Relaxed structures from a DFT study of an O vacancy in amorphous In-Ga-Zn oxide (In:Ga:Zn = 3:1:1)

They can include metastable forms and reference structures, such as a clean host or a free molecule. Learned potentials proposed many of the starting structures, and made any amorphous part.

A periodic cell (Ga14In42O97Zn14, charge +2), relaxed in r2SCAN:
167
Lattice="13.0071 0 0 0 13.0071 0 0 0 13.0071" pbc="T T T"
O 0.231 6.417 0.105
O 2.356 8.522 0.071
O 8.166 8.358 0.239
O 6.366 10.51 0.289
O 3.594 11.362 0.253
O 10.289 5.739 0.545
Ga 4.983 6.031 0.52
Zn 8.352 10.352 0.599
Zn 12.851 12.326 0.645
Ga 1.898 6.861 0.745
Ga 11.571 7.057 0.746
In 3.26 3.384 0.773
O 6.9 5.487 0.753
O 9.073 0.699 0.856
Ga 8.142 2.237 0.861
In 12.595 2.451 0.941
O 1.209 3.769 0.972
In 1.883 10.233 1.149
O 5.42 7.72 1.236
Ga 3.249 0.263 1.284
O 6.354 2.233 1.425
Ga 5.019 10.895 1.416
O 11.465 8.804 1.602
O 1.623 12.351 1.688
O 4.481 4.695 1.903
In 7.45 7.291 1.944
O 8.642 3.405 2.276
O 8.98 11.185 2.276
O 11.802 12.03 2.288
O 4.749 12.562 2.282
Zn 10.003 0.009 2.376
O 11.799 3.72 2.376
In 6.543 4.179 2.353
O 3.456 1.889 2.488
In 10.091 5.002 2.49
O 1.971 6.58 2.543
O 12.02 6.521 2.656
Zn 10.752 10.43 2.666
In 0.502 5.016 2.752
O 0.94 9.428 2.803
O 4.223 9.988 2.792
O 8.99 6.645 3.147
In 5.589 1.336 3.168
O 0.417 1.665 3.157
Ga 12.465 8.255 3.236
O 6.135 6.03 3.476
O 7.479 8.993 3.453
In 3.672 5.716 3.555
In 0.511 12.523 3.595
Ga 2.166 2.062 3.841
O 2.114 4.126 3.774
O 10.365 1.185 3.858
O 7.374 0.435 3.973
In 7.702 11.27 3.991
In 5.497 8.675 4.122
Zn 2.14 8.787 4.232
O 11.043 9.246 4.151
In 8.653 2.409 4.262
In 11.854 2.702 4.269
O 6.558 3.17 4.254
In 3.951 11.662 4.281
O 2.367 0.115 4.409
O 10.052 4.107 4.504
O 3.721 7.657 4.505
In 9.253 8.16 4.55
O 0.306 8.084 4.98
O 5.812 10.647 5.007
O 4.912 0.534 5.054
O 12.678 4.645 5.074
O 2.618 10.388 5.231
O 9.289 11.606 5.223
O 12.421 11.872 5.176
In 6.285 5.139 5.35
Zn 10.787 12.948 5.45
O 4.149 5.04 5.568
O 2.148 2.389 5.688
Ga 10.953 5.216 5.709
O 10.496 6.981 5.799
In 12.338 9.932 5.769
In 1.76 4.457 5.906
O 6.115 7.358 5.909
In 6.787 0.864 6.116
O 11.899 1.781 6.122
O 8.635 1.798 6.267
O 8.592 9.012 6.408
In 3.461 0.934 6.545
O 1.943 6.39 6.618
In 3.96 6.974 6.606
Ga 0.541 7.49 6.833
O 7.052 4.385 7.05
Zn 5.534 10.695 6.985
Zn 0.452 1.96 7.187
Ga 7.285 7.939 7.193
In 9.082 11.222 7.226
O 0.661 9.237 7.314
In 2.372 10.45 7.302
O 10.501 4.526 7.363
O 10.976 10.045 7.36
O 6.95 12.167 7.371
O 5.334 1.737 7.545
O 4.014 11.97 7.476
O 10.555 12.812 7.529
In 10.318 1.963 7.613
O 3.752 8.854 7.648
In 10.276 8.012 7.677
O 0.961 3.955 7.823
O 0.949 11.869 7.996
O 2.117 1.407 8.094
O 8.468 6.887 8.124
O 12.253 6.882 8.073
O 6.332 9.211 8.196
Zn 12.043 11.678 8.19
In 5.463 3.89 8.308
O 4.937 6.1 8.336
In 12.15 4.637 8.629
In 8.518 4.856 8.572
In 5.596 0.014 8.9
O 12.056 2.451 8.873
O 9.308 3.005 9.088
O 8.745 10.867 9.244
In 4.75 7.965 9.313
In 1.831 2.971 9.518
In 1.882 12.896 9.533
Ga 7.168 10.112 9.647
O 3.942 3.4 9.658
O 6.902 4.009 9.83
O 10.355 8.501 9.753
O 2.989 7.035 10.14
O 5.86 11.289 10.077
O 12.011 11.3 10.159
O 3.895 0.225 10.263
In 12.178 7.503 10.266
Zn 10.26 10.508 10.331
O 6.44 1.154 10.494
In 8.269 2.044 10.525
O 11.901 5.473 10.52
O 0.781 8.729 10.634
O 2.159 11.068 10.573
O 0.949 1.364 10.656
O 7.292 8.636 10.709
O 9.969 0.824 10.803
In 11.884 1.676 10.839
In 3.672 5.23 10.915
O 8.894 5.684 10.906
Ga 0.448 10.524 10.918
O 1.754 4.362 10.987
O 4.304 9.159 11.103
Ga 2.522 8.385 11.242
In 4.152 11.313 11.241
In 4.684 1.98 11.255
In 9.111 7.707 11.387
In 7.047 4.872 11.713
O 5.53 6.449 11.651
Zn 10.343 4.715 11.871
Zn 0.239 4.769 12.024
O 11.13 7.995 12.127
O 11.782 3.384 12.169
O 4.814 3.832 12.23
O 8.304 3.188 12.296
O 9.877 10.876 12.345
In 6.043 8.555 12.387
Zn 10.004 12.844 12.42
O 0.189 10.631 12.782
O 11.971 0.772 12.901
O 3.416 1.432 12.887
Zn 11.389 9.791 12.944
O 3.189 5.835 12.967

A periodic cell (Ga14In42O97Zn14, charge +2), relaxed in HSE06:
167
Lattice="13.0071 0 0 0 13.0071 0 0 0 13.0071" pbc="T T T"
O 0.247 6.418 0.116
O 2.336 8.53 0.066
O 8.168 8.344 0.252
O 6.353 10.491 0.289
O 3.59 11.327 0.259
Ga 4.997 6.014 0.522
O 10.328 5.735 0.566
Zn 8.338 10.346 0.603
Zn 12.844 12.351 0.643
In 3.269 3.362 0.802
O 6.903 5.467 0.76
Ga 1.911 6.87 0.754
Ga 11.591 7.064 0.752
O 9.07 0.703 0.853
Ga 8.129 2.233 0.866
In 12.593 2.494 0.924
O 1.227 3.762 0.987
In 1.843 10.247 1.111
O 5.438 7.704 1.219
Ga 3.244 0.264 1.307
Ga 5.015 10.888 1.42
O 6.354 2.224 1.454
O 11.486 8.809 1.592
O 1.617 12.352 1.678
O 4.479 4.696 1.916
In 7.446 7.282 1.954
O 8.642 3.4 2.277
O 8.973 11.175 2.291
O 11.799 12.034 2.283
O 4.743 12.564 2.279
Zn 9.998 0.008 2.374
O 11.807 3.723 2.385
In 6.541 4.17 2.359
O 3.454 1.888 2.504
In 10.088 4.994 2.491
O 1.978 6.566 2.542
In 0.508 5.014 2.741
O 12.05 6.527 2.654
Zn 10.756 10.428 2.663
O 0.962 9.419 2.777
O 4.293 9.998 2.832
O 9.011 6.654 3.126
In 5.594 1.323 3.183
O 0.412 1.669 3.193
Ga 12.482 8.258 3.228
O 6.174 6.001 3.474
O 7.484 8.975 3.475
In 3.659 5.713 3.552
In 0.507 12.537 3.588
O 2.089 4.13 3.787
O 10.357 1.188 3.861
Ga 2.164 2.05 3.857
O 7.362 0.418 3.989
In 7.711 11.266 4.005
O 11.04 9.23 4.14
In 5.511 8.695 4.157
Zn 2.161 8.804 4.218
In 8.649 2.405 4.262
In 11.844 2.698 4.274
O 6.565 3.156 4.25
In 3.966 11.673 4.286
O 2.366 0.102 4.381
O 10.048 4.102 4.502
O 3.74 7.655 4.488
In 9.255 8.145 4.547
O 0.311 8.103 4.969
O 5.842 10.663 5.023
O 4.909 0.537 5.065
O 12.656 4.623 5.099
O 2.666 10.386 5.232
O 9.281 11.596 5.242
O 12.424 11.85 5.15
In 6.263 5.129 5.34
Zn 10.792 12.935 5.446
O 4.144 5.05 5.538
O 2.185 2.394 5.693
Ga 10.939 5.209 5.712
O 10.485 6.973 5.798
In 12.319 9.921 5.753
In 1.729 4.448 5.899
O 6.106 7.359 5.908
In 6.786 0.866 6.126
O 11.887 1.784 6.129
O 8.632 1.786 6.252
O 8.589 8.989 6.41
In 3.486 0.955 6.569
O 1.93 6.379 6.591
In 3.946 6.967 6.581
Ga 0.547 7.502 6.821
O 7.013 4.384 7.039
Zn 5.556 10.737 6.991
Zn 0.434 1.969 7.209
Ga 7.271 7.935 7.196
In 9.096 11.209 7.232
O 0.663 9.252 7.279
O 10.972 10.021 7.346
In 2.374 10.455 7.281
O 10.491 4.566 7.383
O 6.952 12.193 7.394
O 4.013 11.979 7.481
O 10.565 12.791 7.529
O 5.338 1.736 7.557
In 10.308 1.921 7.613
O 3.701 8.823 7.642
In 10.26 7.995 7.67
O 0.951 3.949 7.826
O 0.97 11.852 8.025
O 2.117 1.41 8.093
O 8.455 6.87 8.111
O 12.259 6.9 8.061
O 6.307 9.2 8.204
Zn 12.059 11.641 8.191
In 5.465 3.913 8.335
O 4.918 6.108 8.308
In 8.504 4.838 8.515
In 12.149 4.648 8.618
In 5.598 0.026 8.919
O 12.011 2.476 8.877
O 9.222 2.961 9.009
O 8.725 10.846 9.226
In 4.699 7.958 9.283
In 1.852 2.98 9.506
In 1.898 12.906 9.536
Ga 7.144 10.107 9.648
O 3.953 3.402 9.667
O 10.346 8.482 9.744
O 6.912 4.069 9.83
O 5.854 11.299 10.091
O 12 11.254 10.148
O 2.997 7.012 10.163
In 12.175 7.528 10.242
O 3.9 0.221 10.277
Zn 10.238 10.494 10.324
O 6.431 1.188 10.488
In 8.263 2.06 10.523
O 11.933 5.502 10.496
O 0.94 1.381 10.613
O 0.79 8.73 10.627
O 2.15 11.105 10.608
O 7.314 8.66 10.736
O 9.977 0.873 10.812
In 11.893 1.707 10.842
O 8.918 5.704 10.944
Ga 0.452 10.522 10.909
O 1.765 4.361 10.967
In 3.675 5.217 10.951
O 4.3 9.146 11.084
Ga 2.524 8.366 11.249
In 4.145 11.299 11.247
In 4.675 1.972 11.275
In 9.116 7.721 11.401
In 7.088 4.9 11.717
O 5.545 6.423 11.661
Zn 10.403 4.78 11.863
Zn 0.267 4.801 12.001
O 11.137 7.989 12.118
O 11.807 3.414 12.153
O 8.247 3.165 12.293
O 4.764 3.809 12.253
O 9.866 10.881 12.341
In 6.048 8.54 12.384
Zn 9.982 12.855 12.404
O 0.169 10.652 12.766
O 11.996 0.817 12.901
O 3.42 1.418 12.907
Zn 11.381 9.787 12.931
O 3.203 5.862 12.973

A periodic cell (Ga14In42O97Zn14, charge +2), relaxed in r2SCAN:
167
Lattice="13.0071 0 0 0 13.0071 0 0 0 13.0071" pbc="T T T"
O 0.235 6.451 0.117
O 2.366 8.514 0.122
O 3.584 11.364 0.201
O 8.171 8.387 0.251
O 6.371 10.532 0.291
O 10.288 5.793 0.575
Ga 4.978 6.072 0.551
Zn 8.357 10.379 0.594
Zn 12.878 12.369 0.575
In 3.234 3.449 0.75
O 6.895 5.518 0.767
Ga 1.888 6.859 0.805
Ga 11.583 7.096 0.766
O 9.059 0.733 0.857
Ga 8.142 2.28 0.863
In 12.595 2.502 0.996
O 1.204 3.819 1.08
In 1.921 10.255 1.168
Ga 3.236 0.339 1.293
O 5.427 7.759 1.266
O 6.357 2.27 1.432
Ga 5.006 10.945 1.384
O 11.499 8.851 1.602
O 1.623 12.392 1.633
O 4.466 4.731 1.936
In 7.461 7.313 1.958
O 11.799 12.04 2.224
O 8.644 3.447 2.281
O 8.977 11.224 2.267
O 4.739 12.611 2.251
Zn 10.018 0.043 2.357
O 11.786 3.761 2.437
In 6.533 4.208 2.367
O 3.451 1.939 2.498
In 10.09 5.043 2.515
O 1.958 6.588 2.601
Zn 10.736 10.453 2.636
O 12.036 6.575 2.689
In 0.488 5.041 2.842
O 0.95 9.485 2.825
O 4.188 10.046 2.762
In 5.589 1.37 3.17
O 0.393 1.692 3.154
O 9.022 6.711 3.153
Ga 12.467 8.314 3.258
O 6.194 6.048 3.483
O 7.477 9.039 3.458
In 0.478 12.532 3.518
In 3.637 5.693 3.62
O 10.37 1.219 3.844
Ga 2.149 2.066 3.847
O 2.085 4.128 3.887
O 7.37 0.457 3.973
In 7.692 11.297 3.977
In 5.488 8.71 4.098
Zn 2.148 8.807 4.249
O 11.034 9.309 4.153
O 2.33 0.107 4.328
In 8.658 2.447 4.256
In 11.852 2.715 4.321
O 6.564 3.182 4.267
In 3.933 11.704 4.271
O 10.034 4.139 4.533
O 3.736 7.678 4.487
In 9.251 8.217 4.566
O 0.29 8.201 5.022
O 5.795 10.684 4.993
O 4.918 0.568 5.061
O 12.641 4.652 5.127
O 2.643 10.408 5.245
O 9.264 11.633 5.233
O 12.415 11.965 5.164
In 6.315 5.179 5.361
Zn 10.724 12.993 5.45
O 4.195 5.045 5.599
O 2.08 2.303 5.713
Ga 10.92 5.258 5.731
O 10.485 7.025 5.807
In 12.338 10.021 5.769
O 6.115 7.399 5.903
In 1.653 4.402 6.021
In 6.849 0.895 6.116
O 11.981 1.729 6.15
O 8.721 1.791 6.247
O 8.583 9.053 6.431
O 1.923 6.457 6.455
In 3.596 1.054 6.607
In 3.949 6.99 6.594
Zn 0.606 1.052 6.881
Ga 0.582 7.588 6.869
Zn 5.543 10.734 6.974
O 7.058 4.405 7.061
Ga 7.272 7.965 7.201
In 9.068 11.249 7.238
In 2.395 10.528 7.301
O 10.503 4.578 7.394
O 0.676 9.362 7.366
O 10.972 10.084 7.354
O 6.951 12.196 7.376
O 4.01 12.005 7.489
O 10.539 12.848 7.546
O 5.418 1.766 7.57
In 10.417 2.007 7.652
In 10.273 8.049 7.686
O 3.704 8.856 7.665
O 0.851 12.19 7.77
O 1.091 4.315 8.02
O 2.187 1.465 8.099
O 8.464 6.916 8.127
O 12.265 6.988 8.082
O 6.311 9.241 8.195
Zn 11.996 11.693 8.208
In 5.457 3.959 8.328
O 4.952 6.147 8.322
In 12.166 4.715 8.638
In 8.521 4.879 8.578
In 5.645 0.037 8.938
O 12.069 2.595 8.977
O 9.253 2.993 9.039
In 4.712 7.978 9.316
O 8.739 10.893 9.258
In 1.711 2.995 9.49
In 1.897 12.955 9.502
O 3.913 3.417 9.635
Ga 7.166 10.116 9.648
O 6.9 4.059 9.845
O 10.346 8.532 9.765
O 5.86 11.294 10.086
O 12.043 11.258 10.124
O 2.971 6.988 10.161
O 3.904 0.235 10.266
In 12.175 7.549 10.282
Zn 10.258 10.529 10.348
O 2.159 11.061 10.332
O 6.436 1.19 10.528
In 8.268 2.079 10.535
O 0.916 1.335 10.65
O 11.936 5.524 10.551
O 0.815 8.716 10.674
O 7.293 8.652 10.719
O 9.973 0.862 10.813
In 11.875 1.752 10.888
In 3.648 5.195 10.936
O 8.903 5.712 10.924
Ga 0.494 10.515 10.887
O 4.272 9.15 11.108
In 4.646 2.015 11.24
O 1.809 4.188 11.17
In 4.113 11.303 11.19
Ga 2.529 8.309 11.304
In 9.116 7.734 11.406
In 7.038 4.911 11.728
O 5.519 6.489 11.683
Zn 10.341 4.756 11.907
Zn 0.25 4.809 12.029
O 11.136 8.039 12.143
O 11.779 3.445 12.232
O 4.834 3.859 12.232
O 8.317 3.231 12.301
In 6.044 8.577 12.4
O 9.905 10.911 12.351
Zn 9.998 12.882 12.428
O 0.249 10.667 12.743
O 11.961 0.835 12.931
O 3.391 1.489 12.886
Zn 11.435 9.834 12.939
O 3.183 5.854 12.996

A periodic cell (Ga14In42O97Zn14, charge +2), relaxed in HSE06:
167
Lattice="13.0071 0 0 0 13.0071 0 0 0 13.0071" pbc="T T T"
O 3.201 5.864 0.011
O 0.25 6.45 0.126
O 2.346 8.515 0.111
O 3.578 11.303 0.199
O 8.175 8.375 0.266
O 6.36 10.517 0.288
O 10.329 5.787 0.598
Ga 4.998 6.06 0.564
Zn 8.341 10.373 0.598
Zn 12.868 12.393 0.572
In 3.25 3.44 0.787
O 6.901 5.499 0.776
Ga 1.9 6.861 0.81
Ga 11.604 7.102 0.775
O 9.056 0.733 0.853
Ga 8.132 2.275 0.865
In 12.596 2.542 0.986
O 1.226 3.807 1.104
In 1.872 10.267 1.115
Ga 3.221 0.357 1.33
O 5.45 7.746 1.255
Ga 5 10.938 1.384
O 6.36 2.261 1.459
O 11.524 8.857 1.592
O 1.616 12.393 1.614
O 4.474 4.738 1.966
In 7.465 7.305 1.972
O 11.798 12.043 2.218
O 4.728 12.617 2.237
O 8.649 3.438 2.28
O 8.974 11.211 2.281
Zn 10.009 0.038 2.355
O 11.79 3.763 2.448
In 6.54 4.196 2.374
O 3.45 1.949 2.521
In 10.086 5.036 2.519
O 1.959 6.571 2.598
Zn 10.743 10.447 2.635
O 12.07 6.582 2.689
In 0.488 5.035 2.831
O 0.978 9.472 2.791
O 4.279 10.057 2.811
O 9.066 6.736 3.123
In 5.598 1.357 3.183
O 0.384 1.694 3.181
Ga 12.49 8.316 3.25
O 6.281 6.021 3.481
O 7.485 9.026 3.487
In 0.471 12.544 3.506
In 3.607 5.688 3.621
O 10.363 1.219 3.844
Ga 2.141 2.053 3.861
O 2.052 4.131 3.913
O 7.354 0.429 3.987
In 7.701 11.285 3.991
In 5.504 8.733 4.14
O 11.04 9.291 4.142
Zn 2.174 8.83 4.228
O 2.33 0.091 4.277
In 8.654 2.44 4.253
In 11.838 2.708 4.328
O 6.572 3.161 4.262
In 3.955 11.714 4.27
O 10.022 4.135 4.533
O 3.754 7.674 4.469
In 9.258 8.206 4.565
O 0.308 8.218 5.013
O 5.824 10.699 5.019
O 4.91 0.569 5.07
O 12.415 11.936 5.134
O 12.607 4.628 5.152
O 2.684 10.414 5.236
O 9.258 11.618 5.248
In 6.3 5.175 5.347
Zn 10.727 12.978 5.445
O 4.2 5.06 5.562
O 2.096 2.29 5.722
Ga 10.898 5.251 5.739
O 10.474 7.018 5.808
In 12.321 10.006 5.755
O 6.106 7.402 5.903
In 1.601 4.391 6.019
In 6.85 0.888 6.124
O 11.972 1.723 6.159
O 8.717 1.769 6.222
O 8.581 9.033 6.434
O 1.909 6.435 6.464
In 3.623 1.066 6.631
In 3.936 6.98 6.567
Zn 0.621 1.067 6.881
Ga 0.591 7.601 6.861
O 7.014 4.41 7.049
Zn 5.56 10.772 6.989
Ga 7.259 7.963 7.205
In 9.079 11.228 7.239
O 0.684 9.381 7.335
O 10.971 10.059 7.34
In 2.399 10.537 7.27
O 10.479 4.629 7.42
O 6.951 12.218 7.404
O 3.999 12.008 7.496
O 10.54 12.82 7.542
O 5.428 1.761 7.581
O 3.657 8.831 7.647
In 10.393 1.954 7.658
In 10.259 8.03 7.683
O 0.867 12.207 7.774
O 1.048 4.263 8.008
O 2.215 1.476 8.107
O 8.45 6.903 8.117
O 12.272 7.008 8.073
O 6.287 9.229 8.208
Zn 12.015 11.671 8.195
O 4.926 6.156 8.296
In 5.462 3.989 8.357
In 8.503 4.862 8.521
In 12.149 4.709 8.638
O 9.12 2.931 8.93
In 5.656 0.056 8.964
O 11.958 2.618 8.994
O 8.722 10.87 9.238
In 4.656 7.976 9.281
In 1.759 3.014 9.486
In 1.914 12.969 9.498
O 3.937 3.428 9.656
Ga 7.145 10.112 9.652
O 6.908 4.134 9.848
O 10.34 8.515 9.759
O 12.035 11.224 10.104
O 5.855 11.306 10.095
O 2.979 6.967 10.187
O 3.912 0.234 10.287
In 12.173 7.569 10.257
Zn 10.241 10.516 10.332
O 2.15 11.096 10.356
O 6.43 1.226 10.533
In 8.266 2.098 10.534
O 11.957 5.551 10.53
O 0.904 1.367 10.588
O 0.821 8.72 10.662
O 9.976 0.907 10.823
O 7.318 8.681 10.752
In 11.881 1.779 10.896
Ga 0.493 10.515 10.872
In 3.663 5.191 10.981
O 8.927 5.735 10.968
O 1.819 4.208 11.146
O 4.269 9.14 11.083
In 4.109 11.291 11.192
In 4.644 2.008 11.272
Ga 2.53 8.302 11.302
In 9.123 7.749 11.423
In 7.08 4.94 11.737
O 5.532 6.467 11.702
Zn 10.399 4.818 11.905
Zn 0.27 4.84 12
O 11.146 8.03 12.134
O 11.806 3.472 12.221
O 8.268 3.212 12.298
O 4.798 3.838 12.267
O 9.894 10.913 12.339
In 6.049 8.562 12.4
Zn 9.967 12.887 12.407
O 0.225 10.689 12.72
O 11.989 0.879 12.93
O 3.389 1.484 12.913
Zn 11.422 9.828 12.924

A periodic cell (Ga14In42O97Zn14, charge +2), relaxed in r2SCAN:
167
Lattice="13.0071 0 0 0 13.0071 0 0 0 13.0071" pbc="T T T"
O 0.235 6.4 0.146
O 2.367 8.519 0.082
O 8.192 8.362 0.227
O 3.58 11.427 0.223
O 6.384 10.505 0.314
O 10.275 5.752 0.583
Ga 5 6.058 0.561
Zn 8.385 10.352 0.59
Zn 12.887 12.29 0.675
In 3.259 3.375 0.756
O 6.929 5.487 0.785
Ga 1.899 6.87 0.771
Ga 11.57 7.059 0.755
O 9.127 0.723 0.86
Ga 8.158 2.235 0.887
In 12.603 2.44 0.978
O 1.215 3.772 0.973
In 1.961 10.202 1.238
Ga 3.238 0.262 1.279
O 5.46 7.744 1.281
O 6.362 2.231 1.427
Ga 5.001 10.922 1.374
O 11.42 8.789 1.615
O 1.643 12.325 1.752
O 4.47 4.688 1.874
In 7.512 7.288 1.921
O 8.648 3.411 2.297
O 8.997 11.203 2.254
O 11.81 12.019 2.301
O 4.749 12.566 2.275
Zn 10.019 0.009 2.394
O 11.806 3.721 2.402
In 6.538 4.175 2.366
O 3.44 1.889 2.483
In 10.1 5.016 2.533
O 1.98 6.576 2.561
O 11.998 6.503 2.68
O 4.05 10.007 2.66
Zn 10.745 10.422 2.691
In 0.503 5.023 2.77
O 0.882 9.368 2.796
In 5.584 1.341 3.162
O 0.413 1.67 3.164
O 8.938 6.613 3.228
Ga 12.403 8.236 3.266
O 7.486 9.02 3.389
O 6.055 6.001 3.459
In 3.692 5.723 3.551
In 0.505 12.526 3.64
Ga 2.155 2.105 3.844
O 2.128 4.148 3.782
O 7.38 0.418 3.923
O 10.362 1.182 3.884
In 7.677 11.249 3.925
In 5.495 8.652 3.997
Zn 2.085 8.778 4.234
O 10.973 9.213 4.17
In 3.904 11.667 4.222
In 8.649 2.424 4.277
In 11.855 2.704 4.3
O 6.548 3.176 4.261
O 2.354 0.166 4.46
O 10.069 4.102 4.536
O 3.705 7.706 4.469
In 9.145 8.147 4.646
O 5.737 10.631 4.895
O 4.914 0.51 5.015
O 0.273 8.067 5.015
O 12.697 4.664 5.105
O 2.481 10.461 5.139
O 9.22 11.564 5.217
O 12.363 11.845 5.166
In 6.262 5.165 5.362
Zn 10.723 12.91 5.449
O 4.125 5.113 5.605
O 2.147 2.445 5.691
Ga 10.964 5.226 5.737
O 6.211 7.407 5.723
O 10.477 6.979 5.823
In 12.277 9.906 5.772
In 1.806 4.527 5.933
In 6.817 0.739 6.051
O 11.911 1.784 6.146
O 8.612 1.766 6.256
In 3.421 0.917 6.475
O 8.498 8.941 6.518
In 4.023 7.109 6.553
O 2.009 6.467 6.693
Ga 0.555 7.52 6.877
Zn 5.447 10.618 6.903
O 7.022 4.38 7.06
Zn 0.472 1.999 7.187
In 2.288 10.562 7.219
In 9.02 11.129 7.216
Ga 7.067 7.774 7.348
O 0.64 9.281 7.331
O 6.906 12.084 7.33
O 10.496 4.535 7.391
O 10.937 10.027 7.369
O 3.969 12.003 7.427
O 5.354 1.622 7.473
O 3.793 9.073 7.506
O 10.502 12.78 7.5
In 10.315 1.922 7.611
In 10.194 8.001 7.69
O 0.967 3.994 7.83
O 0.885 11.986 7.922
O 2.155 1.464 8.084
O 5.447 6.713 8.13
O 12.261 6.89 8.092
O 8.452 6.857 8.182
O 6.362 9.345 8.2
Zn 11.999 11.677 8.18
In 5.651 3.52 8.331
In 12.15 4.648 8.641
In 8.529 4.848 8.581
In 5.56 12.949 8.847
O 12.03 2.471 8.886
O 9.207 2.934 9.02
In 4.72 8.262 9.263
O 8.763 10.959 9.285
In 1.886 3.035 9.498
In 1.843 12.946 9.494
O 4 3.489 9.588
Ga 7.196 10.178 9.666
O 10.354 8.517 9.759
O 6.92 4.085 9.852
O 3.113 7.055 10.064
O 5.859 11.323 10.142
O 12.052 11.266 10.149
O 3.88 0.258 10.224
O 6.409 1.266 10.313
In 12.183 7.517 10.255
Zn 10.281 10.53 10.341
O 11.951 5.477 10.545
O 2.146 11.108 10.479
O 0.988 1.436 10.642
In 8.307 1.992 10.556
O 0.83 8.697 10.64
O 7.31 8.692 10.72
O 10.021 0.824 10.829
In 11.926 1.707 10.858
In 3.758 5.262 10.933
O 8.941 5.684 10.947
Ga 0.485 10.499 10.932
O 1.831 4.396 11.002
O 4.28 9.203 11.144
In 4.673 1.974 11.24
In 4.097 11.359 11.225
Ga 2.551 8.31 11.264
In 9.123 7.725 11.371
In 7.097 4.885 11.749
O 5.57 6.45 11.723
Zn 10.416 4.762 11.894
Zn 0.302 4.757 12.05
O 11.156 7.991 12.125
O 11.811 3.394 12.203
O 4.807 3.809 12.216
O 8.273 3.151 12.301
In 6.061 8.565 12.392
O 9.925 10.88 12.358
Zn 10.082 12.843 12.453
O 0.247 10.609 12.797
O 12.04 0.756 12.906
O 3.415 1.424 12.878
O 3.212 5.903 12.952
Zn 11.438 9.784 12.959
